Relaxed surfaces of K2CdTe2 (Ibam)

Miller indices refer to the conventional cell with roughly a = 7.7 Å, b = 14.0 Å, c = 7.1 Å. A slab's termination, or an adsorbate's site, needn't be the most stable one. Unless it was free, the lattice is the bulk crystal's, which may come from another functional.

A (110) slab (4 Cd, 8 K and 8 Te atoms), relaxed in r2SCAN+rVV10:
20
Lattice="7.1151 0 0 3.5575 8.0001 0 0 0 28.1577" pbc="T T F"
K 7.115 0.646 7.973
Te 3.558 0.642 8.658
K 7.115 5.175 9.724
Te 3.558 5.887 10.133
Cd 5.368 7.988 10.831
Cd 8.862 7.988 10.831
Te 7.115 2.152 11.393
K 3.558 2.881 11.861
Te 7.115 7.316 12.985
K 3.558 7.341 13.814
K 7.115 4.098 14.344
Te 3.558 4.123 15.173
K 3.558 0.557 16.297
Te 7.115 1.287 16.765
Cd 1.811 3.451 17.326
Cd 5.304 3.451 17.326
Te 7.115 5.551 18.025
K 3.558 6.264 18.434
Te 3.558 2.796 19.5
K 7.115 2.792 20.184

A (130) slab (6 Cd, 12 K and 12 Te atoms), relaxed in r2SCAN+rVV10:
30
Lattice="7.1151 0 0 3.5575 13.1922 0 0 0 29.4239" pbc="T T F"
K 7.115 5.813 7.9
Te 3.558 5.949 8.589
Te 7.115 8.532 10.25
K 3.558 9.275 10.306
Cd 1.783 6.33 10.809
Cd 5.332 6.33 10.809
K 3.558 3.306 11.099
Te 7.115 4.129 11.111
K 7.115 11.543 11.921
Te 3.558 12.015 12.498
Te 3.558 6.761 13.007
K 7.115 7.256 13.719
Te 3.558 1.436 14.058
K 7.115 2.37 14.118
Cd 5.281 12.511 14.712
Cd 8.949 12.511 14.712
K 3.558 9.46 15.306
Te 7.115 10.394 15.366
K 3.558 4.574 15.705
Te 7.115 5.069 16.417
Te 3.558 13.007 16.926
K 3.558 0.287 17.503
Te 3.558 7.701 18.313
K 7.115 8.524 18.325
Cd 1.774 5.5 18.615
Cd 5.341 5.5 18.615
K 7.115 2.555 19.118
Te 3.558 3.298 19.174
Te 7.115 5.88 20.835
K 3.558 6.017 21.524

A (120) slab (10 Cd, 20 K and 20 Te atoms), relaxed in r2SCAN+rVV10:
50
Lattice="7.1151 0 0 0 20.5196 0 0 0 31.9471" pbc="T T F"
K 3.558 13.071 8.006
Te 0 13.074 8.707
K 0 5.11 10.503
K 0 10.014 10.714
Te 3.558 10.801 10.84
Te 3.558 15.286 10.837
Cd 1.775 13.019 10.955
Cd 5.34 13.019 10.955
K 0 15.998 11.037
Te 3.558 5.321 11.162
K 3.558 17.913 13.046
K 3.558 2.352 13.233
Te 0 7.627 13.248
Te 0 12.992 13.196
Te 0 3.182 13.439
Cd 1.812 5.396 13.428
Cd 5.303 5.396 13.428
K 3.558 8.479 13.446
Te 0 18.277 13.704
K 3.558 13.296 13.998
K 0 10.358 15.49
Te 3.558 5.449 15.684
Te 3.558 20.507 15.777
K 0 15.218 15.927
K 0 0.869 16.02
Cd 1.724 18.303 15.974
Cd 5.392 18.303 15.974
Te 3.558 16.099 16.17
Te 3.558 10.638 16.263
K 0 5.729 16.457
K 3.558 2.79 17.949
Te 0 18.33 18.243
K 3.558 7.607 18.501
Cd 1.812 10.691 18.519
Cd 5.303 10.691 18.519
Te 0 12.905 18.508
Te 0 8.459 18.699
K 3.558 13.734 18.714
Te 0 3.095 18.751
K 3.558 18.693 18.901
Te 3.558 10.765 20.785
K 0 0.089 20.91
Cd 1.775 3.068 20.992
Cd 5.34 3.068 20.992
Te 3.558 0.801 21.11
Te 3.558 5.285 21.107
K 0 6.072 21.233
K 0 10.977 21.444
Te 0 3.013 23.24
K 3.558 3.016 23.941
